Relaxed point defects in Ba3ScIr2O9 (P63/mmc)

Each is one defect in a periodic cell, named by the atoms that it adds and removes. Nearby atoms may have rearranged, and its site needn't be the most stable one. Unless it was free, the lattice is the bulk crystal's, which may come from another functional.

One O vacancy (Ba18Ir12O53Sc6, net moment 0.1 μB), relaxed in r2SCAN:
89
Lattice="-8.6792 -5.0109 0 8.6792 -5.0109 0 0 0 14.241" pbc="T T T"
Sc -2.885 -5.032 0.005
Sc 2.893 -5.03 0.001
Sc -0.009 -0.021 0.005
O 2.893 -6.748 1.136
O -2.882 -6.758 1.164
O -1.399 -4.172 1.198
O 1.399 -4.154 1.185
O 4.387 -4.154 1.185
O 7.185 -4.172 1.198
O -0.011 -1.747 1.164
Ba 2.893 -1.725 1.202
Ba 0.022 -6.689 1.267
Ba 5.764 -6.689 1.267
O -7.172 -4.253 1.269
O -4.4 -4.253 1.269
Ir 0.003 -3.338 2.312
Ir 5.783 -3.338 2.312
Ir -5.786 -3.407 2.364
O -1.519 -7.55 3.56
O -4.266 -7.498 3.56
O 1.537 -7.529 3.56
O 4.249 -7.529 3.56
Ba -2.854 -5.005 3.56
Ba 2.893 -5.022 3.56
Ba 8.64 -5.005 3.56
O 0.007 -4.933 3.56
O 5.779 -4.933 3.56
O -1.374 -2.539 3.56
O 1.373 -2.487 3.56
Ir -5.786 -3.407 4.756
Ir 0.003 -3.338 4.809
Ir 5.783 -3.338 4.809
Ba 0.022 -6.689 5.853
Ba 5.764 -6.689 5.853
O -7.172 -4.253 5.851
O -4.4 -4.253 5.851
O -1.399 -4.172 5.922
O 1.399 -4.154 5.936
O 4.387 -4.154 5.936
O 7.185 -4.172 5.922
Ba 2.893 -1.725 5.918
O -2.882 -6.758 5.957
O 2.893 -6.748 5.985
O -0.011 -1.747 5.957
Sc -2.885 -5.032 7.116
Sc 2.893 -5.03 7.119
Sc -0.009 -0.021 7.116
O 0.019 -8.302 8.279
O -4.387 -5.876 8.302
O -1.4 -5.879 8.309
O 1.398 -5.87 8.316
O 4.389 -5.87 8.316
O -2.913 -3.291 8.279
O 2.893 -3.286 8.302
O -1.493 -0.868 8.309
O 1.494 -0.865 8.302
Ba -0.006 -3.353 8.385
Ba 5.792 -3.353 8.385
Ba -5.786 -3.345 8.374
Ir 0.002 -6.695 9.43
Ir -2.895 -1.684 9.43
Ir 2.893 -1.675 9.433
O -1.37 -7.504 10.681
O 1.378 -7.495 10.681
O -5.786 -5.094 10.681
O -0.011 -5.107 10.681
O 5.797 -5.107 10.681
Ba -2.897 -5.024 10.681
Ba 2.893 -5.017 10.681
O -4.271 -2.485 10.681
O -1.523 -2.493 10.681
O 1.513 -2.473 10.681
O 4.273 -2.473 10.681
Ba 0.004 -0.013 10.681
Ir 0.002 -6.695 11.931
Ir -2.895 -1.684 11.931
Ir 2.893 -1.675 11.928
O 1.398 -5.87 13.045
O 4.389 -5.87 13.045
Ba -0.006 -3.353 12.976
Ba 5.792 -3.353 12.976
Ba -5.786 -3.345 12.988
O 0.019 -8.302 13.082
O -4.387 -5.876 13.059
O -1.4 -5.879 13.052
O -2.913 -3.291 13.082
O 2.893 -3.286 13.06
O -1.493 -0.868 13.052
O 1.494 -0.865 13.059
